Relaxed structures from a DFT study of the reaction O-H* + O-SiH2(NHtBu)* → (O)2SiH2* + tBuNH2 (later ligand exchange; following O-H* + SiH2(NHtBu)2 → O-SiH2(NHtBu)* + tBuNH2; the grafted Si is bonded to one O of the surface) on hydroxylated α-Al2O3(0001), with 15.3 bridging OH per nm²

They can include metastable forms and reference structures, such as a clean host or a free molecule. Learned potentials proposed many of the starting structures, and made any amorphous part.

A slab (Al49C4H32NO84Si), relaxed in r2SCAN+rVV10 with the first 35 atoms held:
171
Lattice="12.5758 0 0 -6.2879 10.891 0 0 0 25" pbc="T T F"
Al 0.001 0 6
Al 8.085 1.556 6
Al 3.594 3.112 6
Al -0.897 4.668 6
Al 7.187 6.224 6
Al 2.696 7.78 6
Al -1.796 9.335 6
O 11.002 0.59 6.137
O 1.299 1.069 6.137
O 3.871 1.453 6.137
O 6.511 2.146 6.137
O 9.383 2.625 6.137
O -0.621 3.009 6.137
O 2.019 3.702 6.137
O 4.892 4.181 6.137
O 7.464 4.565 6.137
O -2.472 5.258 6.137
O 0.401 5.737 6.137
O 2.972 6.121 6.137
O 5.612 6.814 6.137
O -4.091 7.293 6.137
O -1.519 7.677 6.137
O 1.121 8.369 6.137
O 3.994 8.848 6.137
O 6.565 9.233 6.137
O -3.37 9.925 6.137
O -0.498 10.404 6.137
O 2.074 10.789 6.137
Al 5.391 1.038 7.002
Al 0.899 2.594 7.002
Al 8.984 4.149 7.002
Al 4.492 5.705 7.002
Al 0.001 7.261 7.002
Al -4.491 8.817 7.002
Al 3.594 10.373 7.002
Al 2.696 0.519 7.28
Al 10.78 2.075 7.28
Al 6.289 3.631 7.281
Al 1.797 5.187 7.282
Al -2.694 6.742 7.28
Al 5.39 8.299 7.282
Al 0.899 9.855 7.28
O 4.276 0.065 8.28
O 6.79 0.559 8.278
O 9.598 0.933 8.279
O -0.215 1.621 8.278
O 2.299 2.115 8.277
O 5.107 2.488 8.279
O 7.868 3.177 8.28
O 10.381 3.672 8.275
O 0.617 4.046 8.279
O 3.376 4.735 8.284
O 5.89 5.226 8.276
O 8.699 5.601 8.278
O -1.113 6.289 8.28
O 1.4 6.784 8.279
O 4.204 7.154 8.285
O 6.97 7.845 8.279
O -3.092 8.338 8.277
O -0.282 8.712 8.279
O 2.478 9.401 8.28
O 4.992 9.894 8.278
O -4.774 10.269 8.278
Al -0.897 4.665 9.149
Al 7.185 6.221 9.149
Al -1.794 9.333 9.148
Al 0.003 0.001 9.151
Al 8.087 1.554 9.151
Al 3.595 3.11 9.151
Al 2.693 7.781 9.151
Al 5.39 1.037 9.61
Al 0.898 2.597 9.612
Al 8.981 4.15 9.609
Al 4.484 5.705 9.617
Al 0 7.26 9.612
Al -4.494 8.818 9.609
Al 3.593 10.373 9.611
O -0.628 3.233 10.45
O 8.363 0.118 10.465
O 11.187 0.48 10.467
O 1.114 0.967 10.466
O 3.872 1.673 10.463
O 6.697 2.031 10.467
O 9.196 2.52 10.465
O 2.21 3.585 10.469
O 4.71 4.074 10.465
O 7.464 4.788 10.462
O -2.288 5.145 10.465
O 0.221 5.642 10.472
O 2.955 6.337 10.488
O 5.799 6.7 10.462
O 8.298 7.188 10.462
O -1.522 7.9 10.461
O 1.306 8.255 10.474
O 3.807 8.741 10.46
O 6.566 9.46 10.461
O -3.187 9.814 10.465
O -0.682 10.298 10.465
Al 2.696 0.518 11.386
Al 10.781 2.078 11.381
Al 6.295 3.628 11.384
Al 1.794 5.167 11.416
Al -2.701 6.738 11.379
Al 5.399 8.302 11.384
Al 0.903 9.85 11.386
Al 12.555 0.026 11.724
Al 8.066 1.573 11.723
Al 3.581 3.124 11.719
Al -0.912 4.69 11.717
Al 7.162 6.244 11.72
Al 2.687 7.789 11.719
Al -1.821 9.355 11.715
O 0.619 4.217 12.542
O 4.243 7.323 12.533
O 6.945 0.435 12.612
H 4.826 0.598 12.645
O 9.608 1.103 12.568
O -0.419 1.554 12.624
O 2.457 1.999 12.617
H 0.328 2.178 12.635
O 5.123 2.647 12.564
O 7.665 3.095 12.628
O -2.042 3.562 12.61
O 3.19 4.642 12.632
O 6.042 5.109 12.61
H 3.936 5.266 12.636
O 8.703 5.766 12.566
O -1.325 6.219 12.618
H -0.613 6.878 12.604
O 6.772 7.769 12.623
O -2.946 8.224 12.604
H 7.529 8.379 12.645
O -0.28 8.873 12.566
O 2.275 9.308 12.63
O 5.14 9.785 12.604
O -4.768 10.439 12.568
O -2.215 10.874 12.627
H 8.419 3.708 12.652
O 1.604 6.686 12.718
H 3.032 9.918 12.665
H 7.342 0.151 13.439
H 2.862 1.696 13.433
H -1.631 3.262 13.425
H 6.445 4.824 13.434
H -2.56 7.943 13.437
H 5.514 9.49 13.438
H 9.775 1.367 13.473
H 5.299 2.905 13.469
H 0.786 4.472 13.476
H 8.869 6.032 13.47
H 4.388 7.506 13.46
H -0.144 9.147 13.473
H -4.605 10.697 13.474
Si 1.621 6.728 14.345
H 2.906 7.296 14.838
H 2.222 4.561 14.863
H 0.529 7.573 14.89
H -1.254 4.952 15.019
N 1.395 5.136 14.992
H 0.169 2.78 15.176
C -0.845 5.198 16.001
C 0.584 3.155 16.115
C 0.589 4.684 16.141
H -0.889 6.282 16.112
H 1.603 2.767 16.211
H -1.475 4.754 16.774
H -0.005 2.755 16.943
C 1.191 5.178 17.461
H 1.213 6.27 17.482
H 2.216 4.816 17.572
H 0.609 4.832 18.318

A slab (Al49C4H32NO84Si), relaxed in r2SCAN+rVV10 with the first 35 atoms held:
171
Lattice="12.5758 0 0 -6.2879 10.891 0 0 0 25" pbc="T T F"
Al 0.001 0 6
Al 8.085 1.556 6
Al 3.594 3.112 6
Al -0.897 4.668 6
Al 7.187 6.224 6
Al 2.696 7.78 6
Al -1.796 9.335 6
O 11.002 0.59 6.137
O 1.299 1.069 6.137
O 3.871 1.453 6.137
O 6.511 2.146 6.137
O 9.383 2.625 6.137
O -0.621 3.009 6.137
O 2.019 3.702 6.137
O 4.892 4.181 6.137
O 7.464 4.565 6.137
O -2.472 5.258 6.137
O 0.401 5.737 6.137
O 2.972 6.121 6.137
O 5.612 6.814 6.137
O -4.091 7.293 6.137
O -1.519 7.677 6.137
O 1.121 8.369 6.137
O 3.994 8.848 6.137
O 6.565 9.233 6.137
O -3.37 9.925 6.137
O -0.498 10.404 6.137
O 2.074 10.789 6.137
Al 5.391 1.038 7.002
Al 0.899 2.594 7.002
Al 8.984 4.149 7.002
Al 4.492 5.705 7.002
Al 0.001 7.261 7.002
Al -4.491 8.817 7.002
Al 3.594 10.373 7.002
Al 2.696 0.519 7.28
Al 10.78 2.075 7.281
Al 6.289 3.631 7.28
Al 1.798 5.187 7.281
Al -2.694 6.743 7.28
Al 5.391 8.299 7.28
Al 0.899 9.855 7.28
O 4.276 0.065 8.279
O 6.79 0.559 8.279
O 9.598 0.933 8.28
O -0.215 1.623 8.28
O 2.298 2.116 8.277
O 5.107 2.489 8.278
O 7.869 3.176 8.281
O 10.382 3.67 8.277
O 0.616 4.047 8.28
O 3.377 4.735 8.283
O 5.89 5.226 8.275
O 8.7 5.6 8.278
O -1.111 6.287 8.28
O 1.4 6.782 8.278
O 4.205 7.154 8.283
O 6.97 7.845 8.278
O -3.094 8.339 8.275
O -0.281 8.711 8.278
O 2.479 9.402 8.278
O 4.993 9.895 8.277
O -4.774 10.269 8.277
Al 3.597 3.11 9.15
Al -0.897 4.666 9.148
Al 7.186 6.222 9.148
Al 2.693 7.783 9.148
Al 0.002 0.001 9.15
Al 8.085 1.554 9.154
Al -1.795 9.332 9.152
Al 5.389 1.035 9.613
Al 0.899 2.595 9.611
Al 8.98 4.148 9.609
Al 4.487 5.706 9.614
Al 0 7.265 9.613
Al -4.491 8.82 9.608
Al 3.591 10.376 9.612
O -1.533 7.893 10.446
O 8.362 0.118 10.47
O 11.187 0.48 10.468
O 1.114 0.967 10.466
O 3.871 1.676 10.463
O 6.697 2.033 10.468
O 9.198 2.52 10.468
O -0.623 3.236 10.459
O 2.207 3.589 10.467
O 4.708 4.077 10.465
O 7.464 4.787 10.463
O -2.287 5.144 10.464
O 0.224 5.641 10.481
O 2.959 6.341 10.483
O 5.802 6.701 10.458
O 8.296 7.187 10.46
O 1.317 8.257 10.466
O 3.812 8.743 10.46
O 6.567 9.46 10.46
O -3.187 9.813 10.467
O -0.686 10.295 10.463
Al 2.698 0.516 11.386
Al 10.783 2.076 11.386
Al 6.292 3.628 11.387
Al 1.805 5.176 11.405
Al -2.702 6.742 11.372
Al 5.403 8.302 11.379
Al 0.895 9.849 11.397
Al 12.556 0.023 11.724
Al 8.066 1.573 11.728
Al 3.576 3.126 11.719
Al -0.918 4.691 11.717
Al 7.163 6.243 11.718
Al 2.695 7.798 11.71
Al -1.814 9.355 11.725
H -0.6 6.875 12.549
O 4.246 7.322 12.524
O -0.273 8.889 12.525
O 6.928 0.447 12.593
O 9.61 1.104 12.572
O -0.418 1.548 12.626
O 2.446 2.001 12.609
H 0.342 2.154 12.639
O 5.115 2.658 12.571
O 7.665 3.097 12.63
O -2.036 3.563 12.615
H 8.418 3.713 12.65
O 0.625 4.223 12.553
O 3.171 4.644 12.626
O 6.044 5.112 12.612
O 8.707 5.768 12.565
O -1.318 6.225 12.61
O 6.773 7.768 12.623
O -2.949 8.225 12.601
H 7.53 8.379 12.643
O 2.288 9.311 12.642
O 5.141 9.782 12.604
O -4.768 10.437 12.567
O -2.224 10.877 12.627
H 4.828 0.586 12.655
H 3.917 5.267 12.655
O 1.601 6.7 12.715
H 3.041 9.927 12.659
H 2.846 1.713 13.433
H -1.63 3.269 13.434
H 6.45 4.824 13.434
H -2.581 7.956 13.445
H -0.007 8.703 13.444
H 5.518 9.483 13.434
H 7.219 0.149 13.456
H 9.77 1.372 13.476
H 5.267 2.943 13.472
H 0.807 4.402 13.477
H 8.864 6.04 13.469
H 4.424 7.454 13.454
H -4.6 10.693 13.473
Si 1.658 6.711 14.34
H 3.058 6.786 14.835
H 1.048 5.479 14.905
H -1.57 6.865 15
N 0.774 8.062 14.988
H 1.354 8.896 14.982
H -1.485 9.515 15.07
C -1.172 6.953 16.014
C -0.936 9.439 16.013
C -0.181 8.111 16.116
H -0.239 10.281 16.058
H -0.7 6 16.257
H -1.994 7.108 16.714
H -1.642 9.548 16.839
H 1.125 7.11 17.53
C 0.558 8.041 17.456
H 1.259 8.874 17.551
H -0.14 8.088 18.296

A slab (Al49C4H32NO84Si), relaxed in r2SCAN+rVV10 with the first 35 atoms held:
171
Lattice="12.5758 0 0 -6.2879 10.891 0 0 0 25" pbc="T T F"
Al 0.001 0 6
Al 8.085 1.556 6
Al 3.594 3.112 6
Al -0.897 4.668 6
Al 7.187 6.224 6
Al 2.696 7.78 6
Al -1.796 9.335 6
O 11.002 0.59 6.137
O 1.299 1.069 6.137
O 3.871 1.453 6.137
O 6.511 2.146 6.137
O 9.383 2.625 6.137
O -0.621 3.009 6.137
O 2.019 3.702 6.137
O 4.892 4.181 6.137
O 7.464 4.565 6.137
O -2.472 5.258 6.137
O 0.401 5.737 6.137
O 2.972 6.121 6.137
O 5.612 6.814 6.137
O -4.091 7.293 6.137
O -1.519 7.677 6.137
O 1.121 8.369 6.137
O 3.994 8.848 6.137
O 6.565 9.233 6.137
O -3.37 9.925 6.137
O -0.498 10.404 6.137
O 2.074 10.788 6.137
Al 5.39 1.038 7.002
Al 0.899 2.594 7.002
Al 8.984 4.149 7.002
Al 4.492 5.705 7.002
Al 0.001 7.261 7.002
Al -4.49 8.817 7.002
Al 3.594 10.373 7.002
Al 2.695 0.519 7.28
Al 10.78 2.075 7.281
Al 6.289 3.631 7.281
Al 1.798 5.187 7.282
Al -2.694 6.742 7.281
Al 5.39 8.299 7.282
Al 0.899 9.854 7.28
O 4.276 0.065 8.28
O 6.789 0.559 8.278
O 9.598 0.933 8.279
O -0.215 1.621 8.279
O 2.299 2.115 8.277
O 5.107 2.488 8.279
O 7.868 3.177 8.28
O 10.381 3.671 8.275
O 0.617 4.046 8.279
O 3.376 4.735 8.284
O 5.889 5.226 8.276
O 8.699 5.601 8.278
O -1.113 6.289 8.28
O 1.4 6.784 8.279
O 4.204 7.154 8.285
O 6.97 7.845 8.279
O -3.092 8.338 8.277
O -0.282 8.712 8.279
O 2.478 9.401 8.28
O 4.992 9.894 8.278
O -4.774 10.269 8.278
Al -0.897 4.666 9.15
Al 7.185 6.221 9.15
Al -1.794 9.333 9.148
Al 0.002 0.001 9.151
Al 8.087 1.555 9.151
Al 3.595 3.11 9.15
Al 2.693 7.781 9.152
Al 5.39 1.037 9.61
Al 0.898 2.597 9.612
Al 8.981 4.15 9.61
Al 4.484 5.706 9.617
Al 0 7.261 9.612
Al -4.494 8.818 9.609
Al 3.593 10.374 9.611
O 8.362 0.119 10.464
O 11.188 0.48 10.467
O 1.114 0.967 10.467
O 3.872 1.673 10.463
O 6.697 2.031 10.468
O 9.196 2.52 10.465
O -0.627 3.233 10.451
O 2.21 3.586 10.468
O 4.71 4.074 10.465
O 7.464 4.788 10.463
O -2.287 5.145 10.464
O 0.221 5.642 10.472
O 2.956 6.338 10.487
O 5.799 6.701 10.462
O 8.298 7.188 10.462
O -1.522 7.9 10.461
O 1.306 8.255 10.474
O 3.807 8.741 10.461
O 6.566 9.46 10.461
O -3.186 9.814 10.466
O -0.682 10.298 10.465
Al 2.696 0.518 11.386
Al 10.781 2.078 11.382
Al 6.295 3.628 11.386
Al 1.795 5.168 11.416
Al -2.7 6.738 11.38
Al 5.399 8.302 11.384
Al 0.903 9.85 11.385
Al 12.555 0.026 11.725
Al 8.065 1.573 11.723
Al 3.581 3.124 11.718
Al -0.912 4.69 11.718
Al 7.163 6.245 11.721
Al 2.688 7.79 11.719
Al -1.821 9.355 11.716
O 0.62 4.218 12.542
O 4.243 7.324 12.534
O 6.944 0.435 12.612
H 4.826 0.598 12.646
O 9.608 1.101 12.567
O -0.419 1.553 12.625
O 2.456 1.999 12.616
H 0.328 2.177 12.638
O 5.121 2.648 12.567
O 7.665 3.095 12.628
O -2.042 3.561 12.609
O 3.192 4.644 12.629
O 6.043 5.109 12.611
H 3.938 5.268 12.632
O 8.704 5.766 12.566
O -1.325 6.218 12.619
H -0.614 6.878 12.605
O 6.772 7.769 12.624
O -2.946 8.224 12.605
H 7.53 8.378 12.646
O -0.28 8.874 12.566
O 2.274 9.31 12.629
O 5.141 9.785 12.605
O -4.767 10.44 12.567
O -2.215 10.874 12.628
H 8.42 3.708 12.65
O 1.605 6.687 12.717
H 3.031 9.92 12.664
H 7.341 0.151 13.439
H 2.862 1.697 13.432
H -1.636 3.266 13.428
H 6.446 4.824 13.435
H -2.558 7.941 13.437
H 5.514 9.489 13.439
H 9.777 1.355 13.473
H 5.286 2.911 13.472
H 0.794 4.471 13.475
H 8.873 6.028 13.471
H 4.385 7.509 13.462
H -0.146 9.151 13.473
H -4.602 10.696 13.474
Si 1.618 6.73 14.345
H 2.26 4.57 14.83
H 2.889 7.33 14.837
H 0.506 7.55 14.89
H -1.217 4.863 15.043
N 1.428 5.132 14.985
H 0.263 2.744 15.162
C -0.8 5.125 16.017
C 0.687 3.121 16.097
C 0.649 4.65 16.139
H -0.871 6.209 16.122
H 1.721 2.765 16.165
H -1.408 4.67 16.801
H 0.129 2.695 16.933
C 1.25 5.15 17.456
H 1.239 6.242 17.487
H 2.286 4.818 17.554
H 0.687 4.777 18.316

A slab (Al49C4H32NO84Si), relaxed in r2SCAN+rVV10 with the first 35 atoms held:
171
Lattice="12.5758 0 0 -6.2879 10.891 0 0 0 25" pbc="T T F"
Al 0.001 0 6
Al 8.085 1.556 6
Al 3.594 3.112 6
Al -0.897 4.668 6
Al 7.187 6.224 6
Al 2.696 7.78 6
Al -1.796 9.335 6
O 11.002 0.59 6.137
O 1.299 1.069 6.137
O 3.871 1.453 6.137
O 6.511 2.146 6.137
O 9.383 2.625 6.137
O -0.621 3.009 6.137
O 2.019 3.702 6.137
O 4.892 4.181 6.137
O 7.464 4.565 6.137
O -2.472 5.258 6.137
O 0.401 5.737 6.137
O 2.972 6.121 6.137
O 5.612 6.814 6.137
O -4.091 7.293 6.137
O -1.519 7.677 6.137
O 1.121 8.369 6.137
O 3.994 8.848 6.137
O 6.565 9.233 6.137
O -3.37 9.925 6.137
O -0.498 10.404 6.137
O 2.074 10.789 6.137
Al 5.391 1.038 7.002
Al 0.899 2.594 7.002
Al 8.984 4.149 7.002
Al 4.492 5.705 7.002
Al 0.001 7.261 7.002
Al -4.491 8.817 7.002
Al 3.594 10.373 7.002
Al 2.695 0.519 7.28
Al 10.78 2.075 7.28
Al 6.289 3.631 7.281
Al 1.797 5.187 7.282
Al -2.694 6.742 7.28
Al 5.39 8.299 7.282
Al 0.899 9.855 7.28
O 4.276 0.065 8.279
O 6.79 0.559 8.278
O 9.598 0.933 8.279
O -0.215 1.621 8.278
O 2.299 2.115 8.277
O 5.107 2.488 8.279
O 7.868 3.177 8.28
O 10.381 3.672 8.275
O 0.617 4.046 8.279
O 3.376 4.735 8.284
O 5.889 5.226 8.276
O 8.699 5.601 8.278
O -1.113 6.289 8.28
O 1.401 6.784 8.279
O 4.204 7.154 8.285
O 6.97 7.845 8.279
O -3.092 8.339 8.277
O -0.282 8.712 8.279
O 2.478 9.401 8.28
O 4.992 9.894 8.278
O -4.774 10.269 8.278
Al -0.896 4.665 9.149
Al 7.185 6.221 9.149
Al -1.794 9.333 9.148
Al 0.002 0 9.151
Al 8.087 1.555 9.15
Al 3.595 3.11 9.15
Al 2.693 7.781 9.152
Al 5.39 1.037 9.61
Al 0.898 2.597 9.612
Al 8.982 4.15 9.609
Al 4.484 5.706 9.616
Al 0 7.261 9.612
Al -4.493 8.818 9.609
Al 3.593 10.373 9.611
O -0.627 3.233 10.45
O 8.363 0.119 10.465
O 11.187 0.48 10.467
O 1.114 0.967 10.466
O 3.873 1.673 10.463
O 6.697 2.031 10.467
O 9.197 2.52 10.464
O 2.21 3.585 10.468
O 4.71 4.075 10.465
O 7.464 4.788 10.462
O -2.287 5.145 10.464
O 0.221 5.642 10.472
O 2.955 6.337 10.487
O 5.799 6.701 10.461
O 8.298 7.188 10.462
O -1.522 7.9 10.461
O 1.306 8.255 10.474
O 3.807 8.741 10.461
O 6.566 9.46 10.461
O -3.187 9.814 10.466
O -0.682 10.298 10.465
Al 2.696 0.518 11.386
Al 10.781 2.078 11.381
Al 6.295 3.628 11.384
Al 1.794 5.167 11.416
Al -2.7 6.738 11.379
Al 5.399 8.302 11.385
Al 0.903 9.85 11.386
Al 12.555 0.026 11.724
Al 8.066 1.573 11.722
Al 3.581 3.125 11.719
Al -0.912 4.69 11.717
Al 7.163 6.245 11.721
Al 2.687 7.79 11.72
Al -1.821 9.355 11.716
O 0.62 4.217 12.541
O 4.243 7.323 12.534
O 6.944 0.436 12.611
H 4.826 0.597 12.646
O 9.608 1.104 12.569
O -0.418 1.553 12.624
O 2.457 1.999 12.617
H 0.33 2.177 12.634
O 5.123 2.647 12.564
O 7.665 3.095 12.628
O -2.04 3.561 12.61
O 3.19 4.643 12.631
O 6.043 5.108 12.61
H 3.936 5.267 12.634
O 8.704 5.766 12.566
O -1.325 6.219 12.617
H -0.613 6.878 12.603
O 6.772 7.769 12.623
O -2.946 8.224 12.605
H 7.529 8.379 12.646
O -0.28 8.873 12.566
O 2.274 9.309 12.63
O 5.14 9.785 12.604
O -4.767 10.44 12.568
O -2.215 10.874 12.628
H 8.42 3.709 12.651
O 1.604 6.686 12.718
H 3.031 9.919 12.666
H 7.34 0.152 13.439
H 2.863 1.696 13.433
H -1.624 3.258 13.422
H 6.446 4.823 13.434
H -2.559 7.942 13.437
H 5.509 9.492 13.44
H 9.769 1.376 13.472
H 5.297 2.907 13.468
H 0.791 4.47 13.475
H 8.872 6.029 13.47
H 4.388 7.503 13.462
H -0.144 9.147 13.473
H -4.605 10.697 13.475
Si 1.617 6.726 14.346
H 2.896 7.305 14.84
H 2.234 4.563 14.858
H 0.516 7.561 14.889
H -1.25 4.892 15.01
N 1.404 5.132 14.991
H 0.208 2.759 15.162
C -0.843 5.157 15.988
C 0.615 3.137 16.104
C 0.598 4.666 16.135
H -0.904 6.242 16.084
H 1.64 2.764 16.2
H -1.466 4.713 16.767
H 0.031 2.725 16.929
C 1.185 5.166 17.459
H 1.186 6.258 17.485
H 2.215 4.822 17.573
H 0.605 4.804 18.312

A slab (Al49H21O84Si), relaxed in r2SCAN+rVV10 with the first 35 atoms held:
155
Lattice="12.5758 0 0 -6.2879 10.891 0 0 0 25" pbc="T T F"
Al 0.001 0 6
Al 8.085 1.556 6
Al 3.594 3.112 6
Al -0.897 4.668 6
Al 7.187 6.224 6
Al 2.696 7.78 6
Al -1.796 9.335 6
O 11.002 0.59 6.137
O 1.299 1.069 6.137
O 3.871 1.453 6.137
O 6.511 2.146 6.137
O 9.383 2.625 6.137
O -0.621 3.009 6.137
O 2.019 3.702 6.137
O 4.892 4.181 6.137
O 7.464 4.565 6.137
O -2.472 5.258 6.137
O 0.401 5.737 6.137
O 2.972 6.121 6.137
O 5.612 6.814 6.137
O -4.091 7.293 6.137
O -1.519 7.677 6.137
O 1.121 8.369 6.137
O 3.994 8.848 6.137
O 6.565 9.233 6.137
O -3.37 9.925 6.137
O -0.498 10.404 6.137
O 2.074 10.789 6.137
Al 5.391 1.038 7.002
Al 0.899 2.594 7.002
Al 8.984 4.149 7.002
Al 4.492 5.705 7.002
Al 0.001 7.261 7.002
Al -4.491 8.817 7.002
Al 3.594 10.373 7.002
Al 2.696 0.519 7.282
Al 10.778 2.074 7.279
Al 6.289 3.631 7.282
Al 1.799 5.187 7.279
Al -2.696 6.742 7.28
Al 5.392 8.298 7.28
Al 0.9 9.856 7.281
O 4.277 0.067 8.283
O 6.789 0.559 8.278
O 9.597 0.931 8.277
O -0.214 1.62 8.277
O 2.298 2.118 8.284
O 5.107 2.49 8.282
O 7.867 3.176 8.278
O 10.379 3.67 8.27
O 0.616 4.047 8.281
O 3.374 4.732 8.286
O 5.888 5.224 8.279
O 8.698 5.6 8.276
O -1.114 6.29 8.277
O 1.401 6.783 8.282
O 4.203 7.153 8.28
O 6.973 7.846 8.275
O -3.089 8.341 8.277
O -0.28 8.712 8.283
O 2.475 9.399 8.282
O 4.992 9.893 8.275
O -4.771 10.271 8.275
Al -0.907 4.663 9.138
Al -6.284 10.888 9.146
Al 8.084 1.555 9.153
Al 3.602 3.107 9.16
Al 7.188 6.224 9.156
Al 2.697 7.781 9.153
Al -1.794 9.337 9.155
Al 5.393 1.038 9.62
Al 0.892 2.589 9.607
Al 8.97 4.148 9.612
Al 4.496 5.702 9.61
Al -0.007 7.271 9.606
Al -4.484 8.817 9.608
Al 3.59 10.374 9.61
O -0.634 3.234 10.444
O 5.8 6.714 10.444
O 6.573 9.466 10.448
O 8.36 0.115 10.463
O 11.189 0.477 10.462
O 1.117 0.969 10.466
O 3.874 1.679 10.476
O 6.691 2.035 10.471
O 9.197 2.515 10.456
O 2.206 3.588 10.48
O 4.685 4.08 10.484
O 7.459 4.787 10.46
O -2.292 5.149 10.456
O 0.207 5.644 10.459
O 2.967 6.329 10.481
O 8.302 7.188 10.46
O -1.521 7.9 10.463
O 1.31 8.234 10.492
O 3.808 8.738 10.457
O -3.18 9.815 10.468
O -0.676 10.293 10.471
Al 1.764 5.169 11.308
Al 2.703 0.516 11.391
Al 10.775 2.07 11.381
Al 6.288 3.639 11.42
Al -2.701 6.746 11.39
Al 5.416 8.31 11.353
Al 0.912 9.846 11.397
Al -0.017 0.028 11.718
Al 8.059 1.58 11.723
Al -0.952 4.687 11.705
Al 7.169 6.231 11.735
Al 2.692 7.784 11.736
Al -1.806 9.353 11.728
Al 3.581 3.131 11.751
O 0.592 4.209 12.515
O 8.715 5.762 12.55
O 4.276 7.333 12.543
O 6.94 0.431 12.603
O 9.604 1.093 12.56
O -0.424 1.548 12.619
O 2.449 1.991 12.618
H 0.33 2.16 12.633
O 5.111 2.673 12.606
O 7.657 3.092 12.614
O 10.519 3.552 12.599
O 6.054 5.111 12.607
H 5.162 5.483 12.631
O -1.322 6.207 12.621
O 6.779 7.777 12.602
O -2.943 8.227 12.604
H 7.543 8.377 12.628
O -0.262 8.85 12.57
O 2.286 9.305 12.63
O 5.151 9.781 12.598
O -4.766 10.437 12.562
O -2.21 10.873 12.632
H 4.827 0.601 12.671
H 8.383 3.731 12.68
O 3.181 4.619 12.721
H -0.591 6.845 12.657
H 3.034 9.927 12.657
O 1.725 6.596 12.765
H 2.85 1.701 13.442
H -1.679 3.274 13.435
H 4.445 7.651 13.431
H -2.589 7.939 13.448
H 5.564 9.492 13.416
H 7.303 0.181 13.455
H 9.77 1.346 13.468
H 5.331 3.066 13.455
H 0.666 4.371 13.459
H 8.838 5.941 13.481
H -0.09 9.095 13.479
H -4.599 10.682 13.472
Si 2.577 5.656 13.803
H 3.554 6.312 14.701
H 1.635 4.984 14.755

A slab (Al49H21O84Si), relaxed in r2SCAN+rVV10 with the first 35 atoms held:
155
Lattice="12.5758 0 0 -6.2879 10.891 0 0 0 25" pbc="T T F"
Al 0.001 0 6
Al 8.085 1.556 6
Al 3.594 3.112 6
Al -0.897 4.668 6
Al 7.187 6.224 6
Al 2.696 7.78 6
Al -1.796 9.335 6
O 11.002 0.59 6.137
O 1.299 1.069 6.137
O 3.871 1.453 6.137
O 6.511 2.146 6.137
O 9.383 2.625 6.137
O -0.621 3.009 6.137
O 2.019 3.702 6.137
O 4.892 4.181 6.137
O 7.464 4.565 6.137
O -2.472 5.258 6.137
O 0.401 5.737 6.137
O 2.972 6.121 6.137
O 5.612 6.814 6.137
O -4.091 7.293 6.137
O -1.519 7.677 6.137
O 1.121 8.369 6.137
O 3.994 8.848 6.137
O 6.565 9.233 6.137
O -3.37 9.925 6.137
O -0.498 10.404 6.137
O 2.074 10.789 6.137
Al 5.391 1.038 7.002
Al 0.899 2.594 7.002
Al 8.984 4.149 7.002
Al 4.492 5.705 7.002
Al 0.001 7.261 7.002
Al -4.491 8.817 7.002
Al 3.594 10.373 7.002
Al 2.695 0.521 7.282
Al 10.779 2.073 7.279
Al 6.289 3.63 7.282
Al 1.799 5.186 7.28
Al -2.696 6.742 7.279
Al 5.391 8.299 7.281
Al 0.9 9.856 7.281
O 4.277 0.068 8.282
O 6.79 0.558 8.276
O 9.599 0.929 8.276
O -0.215 1.622 8.277
O 2.298 2.119 8.283
O 5.108 2.49 8.281
O 7.869 3.174 8.278
O 10.378 3.671 8.27
O 0.616 4.05 8.28
O 3.376 4.732 8.286
O 5.888 5.223 8.277
O 8.697 5.601 8.277
O -1.116 6.292 8.28
O 1.4 6.783 8.283
O 4.204 7.153 8.28
O 6.973 7.845 8.274
O -3.089 8.341 8.279
O -0.282 8.711 8.285
O 2.476 9.397 8.282
O 4.994 9.892 8.276
O -4.772 10.269 8.277
Al -0.906 4.663 9.14
Al 0.004 0 9.154
Al 8.087 1.551 9.152
Al 3.601 3.108 9.163
Al 7.186 6.223 9.151
Al 2.698 7.78 9.154
Al -1.796 9.341 9.151
Al 5.393 1.041 9.617
Al 0.892 2.592 9.61
Al 8.972 4.142 9.611
Al 4.493 5.698 9.61
Al -0.009 7.274 9.607
Al -4.484 8.821 9.605
Al 3.597 10.372 9.611
O -0.634 3.241 10.442
O 5.799 6.705 10.444
O 8.366 0.112 10.461
O 11.196 0.467 10.463
O 1.115 0.968 10.461
O 3.877 1.687 10.469
O 6.697 2.029 10.468
O 9.204 2.511 10.455
O 2.207 3.597 10.477
O 4.688 4.079 10.486
O 7.457 4.778 10.458
O -2.296 5.152 10.456
O 0.201 5.65 10.463
O 2.966 6.33 10.48
O 8.295 7.189 10.463
O -1.528 7.906 10.472
O 1.309 8.234 10.493
O 3.811 8.736 10.46
O 6.578 9.453 10.455
O -3.183 9.821 10.473
O -0.669 10.292 10.461
Al 1.761 5.173 11.31
Al 2.703 0.546 11.399
Al 10.79 2.064 11.379
Al 6.288 3.619 11.419
Al -2.711 6.75 11.377
Al 5.42 8.304 11.357
Al 0.918 9.845 11.396
Al 0.011 0.013 11.735
Al 8.072 1.571 11.721
Al -0.959 4.698 11.709
Al 7.151 6.191 11.725
Al 2.697 7.784 11.736
Al -1.795 9.376 11.714
Al 3.584 3.139 11.761
O 0.585 4.232 12.517
O 8.712 5.777 12.541
O 4.28 7.333 12.544
O 6.948 0.427 12.6
O 9.616 1.086 12.558
O -0.419 1.548 12.603
O 2.427 2.026 12.585
H 0.351 2.139 12.631
O 5.115 2.658 12.599
O 7.664 3.081 12.612
O 10.519 3.554 12.602
O 6.049 5.082 12.611
H 5.155 5.448 12.642
O -1.346 6.233 12.616
O 6.77 7.728 12.618
H 7.619 8.187 12.621
O -2.993 8.285 12.616
O -0.271 8.85 12.573
O 2.289 9.304 12.63
O 5.178 9.767 12.607
O -4.739 10.563 12.627
O -2.194 10.89 12.61
H 4.83 0.63 12.667
H 8.399 3.71 12.674
O 3.187 4.631 12.723
H -0.61 6.865 12.655
H 3.032 9.931 12.656
O 1.726 6.603 12.767
H -4.323 9.746 12.911
H 2.655 1.661 13.442
H -1.668 3.267 13.432
H 4.445 7.654 13.431
H 5.584 9.51 13.439
H 7.307 0.179 13.455
H 9.788 1.33 13.467
H 5.336 3.026 13.458
H 0.672 4.362 13.465
H 8.85 5.886 13.48
H -2.636 7.981 13.455
H -0.104 9.112 13.478
Si 2.576 5.664 13.806
H 3.549 6.323 14.705
H 1.635 4.987 14.755
